Relaxed surfaces of Ca2Au2Cu (C2/c)

Miller indices refer to the conventional cell with roughly a = 10.2 Å, b = 5.7 Å, c = 7.9 Å, beta = 104.0°. A slab's termination, or an adsorbate's site, needn't be the most stable one. Unless it was free, the lattice is the bulk crystal's, which may come from another functional.

A (100) slab (8 Au, 8 Ca and 4 Cu atoms), relaxed in r2SCAN:
20
Lattice="5.7249 0 0 0 7.846 0 0 0 22.9005" pbc="T T F"
Ca 0.976 3.392 7.46
Ca 4.749 7.315 7.46
Au 3.867 2.344 7.81
Au 1.858 6.267 7.81
Cu 2.027 0.73 8.977
Cu 3.698 4.653 8.977
Au 2.11 2.973 10.263
Au 3.615 6.896 10.263
Ca 5.001 1.853 10.442
Ca 0.724 5.776 10.442
Ca 2.139 0.795 12.458
Ca 3.586 4.718 12.458
Au 0.753 3.598 12.637
Au 4.972 7.521 12.637
Cu 4.889 1.918 13.924
Cu 0.836 5.841 13.924
Au 1.005 0.304 15.09
Au 4.72 4.227 15.09
Ca 1.886 3.179 15.441
Ca 3.838 7.102 15.441

A (100) slab with C added as an adsorbate (16 Au, 1 C, 16 Ca and 8 Cu atoms), relaxed in r2SCAN with the first 20 atoms held:
41
Lattice="5.7249 7.846 0 -5.7249 7.846 0 0 0 22.9005" pbc="T T F"
Ca 0.976 3.392 6.21
Ca -0.976 7.315 6.21
Ca 4.749 7.315 6.21
Ca 0.976 11.238 6.21
Au -3.867 6.267 6.56
Au 1.858 6.267 6.56
Au -1.858 10.19 6.56
Au 3.867 10.19 6.56
Cu -2.027 4.653 7.727
Cu -3.698 8.576 7.727
Cu 2.027 8.576 7.727
Cu -2.027 12.499 7.727
Au 2.11 2.973 9.013
Au -2.11 6.896 9.013
Au 3.615 6.896 9.013
Au 2.11 10.819 9.013
Ca -0.724 1.853 9.192
Ca 0.724 5.776 9.192
Ca -0.724 9.699 9.192
Ca 0.724 13.622 9.192
Ca -3.513 8.662 11.128
Ca -2.177 4.697 11.198
Ca 2.148 8.634 11.194
Ca -2.141 12.564 11.227
Au -0.665 7.494 11.347
Au 0.715 3.604 11.385
Au 4.987 7.51 11.381
Au 0.645 11.322 11.445
Cu -0.921 1.914 12.625
Cu 0.815 13.651 12.625
Cu 0.833 5.833 12.703
Cu -1.113 9.737 12.839
C -2.757 9.151 13.5
Au -4.683 8.224 13.645
Au -1.012 4.174 13.82
Au 1.07 8.151 13.843
Au -0.979 12.199 13.899
Ca -1.792 7.057 14.241
Ca 3.901 7.178 14.233
Ca 1.87 11.008 14.177
Ca 1.918 3.32 14.284

A (100) slab with CO added as an adsorbate (16 Au, 1 C, 16 Ca, 8 Cu and 1 O atoms), relaxed in r2SCAN with the first 20 atoms held:
42
Lattice="5.7249 7.846 0 -5.7249 7.846 0 0 0 22.9005" pbc="T T F"
Ca 0.976 3.392 6.21
Ca -0.976 7.315 6.21
Ca 4.749 7.315 6.21
Ca 0.976 11.238 6.21
Au -3.867 6.267 6.56
Au 1.858 6.267 6.56
Au -1.858 10.19 6.56
Au 3.867 10.19 6.56
Cu -2.027 4.653 7.727
Cu -3.698 8.576 7.727
Cu 2.027 8.576 7.727
Cu -2.027 12.499 7.727
Au 2.11 2.973 9.013
Au -2.11 6.896 9.013
Au 3.615 6.896 9.013
Au 2.11 10.819 9.013
Ca -0.724 1.853 9.192
Ca 0.724 5.776 9.192
Ca -0.724 9.699 9.192
Ca 0.724 13.622 9.192
Ca -2.162 4.738 11.177
Ca 2.134 8.65 11.25
Ca -2.121 12.547 11.249
Ca -3.586 8.649 11.262
Au 0.777 3.632 11.37
Au -0.764 7.51 11.418
Au 4.965 7.472 11.369
Au 0.751 11.413 11.363
Cu -0.645 1.822 12.675
Cu 0.861 5.883 12.707
Cu -0.764 9.744 12.713
Cu 0.69 13.594 12.69
Au -0.922 4.153 13.73
Au 1.059 8.219 13.905
Au -4.715 8.18 13.967
Au -1.167 11.966 13.955
Ca 3.849 7.062 14.212
Ca 1.829 3.164 14.295
Ca 1.873 11.284 14.324
C -4.299 6.141 14.382
Ca -1.762 6.977 14.351
O -3.592 5.626 15.289

A (100) slab with CO added as an adsorbate (16 Au, 1 C, 16 Ca, 8 Cu and 1 O atoms), relaxed in r2SCAN with the first 20 atoms held:
42
Lattice="5.7249 7.846 0 -5.7249 7.846 0 0 0 22.9005" pbc="T T F"
Ca 0.976 3.392 6.21
Ca -0.976 7.315 6.21
Ca 4.749 7.315 6.21
Ca 0.976 11.238 6.21
Au -3.867 6.267 6.56
Au 1.858 6.267 6.56
Au -1.858 10.19 6.56
Au 3.867 10.19 6.56
Cu -2.027 4.653 7.727
Cu -3.698 8.576 7.727
Cu 2.027 8.576 7.727
Cu -2.027 12.499 7.727
Au 2.11 2.973 9.013
Au -2.11 6.896 9.013
Au 3.615 6.896 9.013
Au 2.11 10.819 9.013
Ca -0.724 1.853 9.192
Ca 0.724 5.776 9.192
Ca -0.724 9.699 9.192
Ca 0.724 13.622 9.192
Ca -2.144 4.708 11.209
Ca -3.562 8.641 11.202
Ca 2.134 8.633 11.196
Ca -2.155 12.549 11.215
Au 0.728 3.578 11.382
Au -0.747 7.506 11.394
Au 4.976 7.514 11.396
Au 0.744 11.44 11.377
Cu -0.878 1.895 12.656
Cu 0.786 5.797 12.692
Cu -0.803 9.749 12.66
Cu 0.798 13.66 12.674
Au -1.045 4.173 13.84
Au -4.774 8.122 13.816
Au 1.008 8.116 13.815
Au -1.047 12.047 13.84
Ca 3.802 7.068 14.215
Ca 1.852 10.996 14.195
Ca 1.821 3.202 14.305
Ca -1.851 7.037 14.305
C -3.555 8.888 15.492
O -2.899 8.102 16.132

A (100) slab with CO added as an adsorbate (16 Au, 1 C, 16 Ca, 8 Cu and 1 O atoms), relaxed in r2SCAN with the first 20 atoms held:
42
Lattice="5.7249 7.846 0 -5.7249 7.846 0 0 0 22.9005" pbc="T T F"
Ca 0.976 3.392 6.21
Ca -0.976 7.315 6.21
Ca 4.749 7.315 6.21
Ca 0.976 11.238 6.21
Au -3.867 6.267 6.56
Au 1.858 6.267 6.56
Au -1.858 10.19 6.56
Au 3.867 10.19 6.56
Cu -2.027 4.653 7.727
Cu -3.698 8.576 7.727
Cu 2.027 8.576 7.727
Cu -2.027 12.499 7.727
Au 2.11 2.973 9.013
Au -2.11 6.896 9.013
Au 3.615 6.896 9.013
Au 2.11 10.819 9.013
Ca -0.724 1.853 9.192
Ca 0.724 5.776 9.192
Ca -0.724 9.699 9.192
Ca 0.724 13.622 9.192
Ca -2.153 4.712 11.212
Ca 2.138 8.634 11.207
Ca -3.569 8.666 11.201
Ca -2.155 12.549 11.219
Au 0.73 3.595 11.386
Au -0.754 7.507 11.389
Au 4.987 7.505 11.394
Au 0.743 11.441 11.37
Cu -0.785 9.748 12.65
Cu -0.841 1.897 12.651
Cu 0.779 5.807 12.7
Cu 0.749 13.628 12.708
Au -1.075 4.177 13.839
Au -4.769 8.111 13.808
Au 1.007 8.12 13.83
Au -1.098 12.025 13.856
Ca 3.804 7.058 14.213
Ca 1.82 11.008 14.207
Ca -1.89 7.061 14.275
Ca 1.779 3.226 14.358
C -3.405 8.595 15.502
O -3.687 9.565 16.162
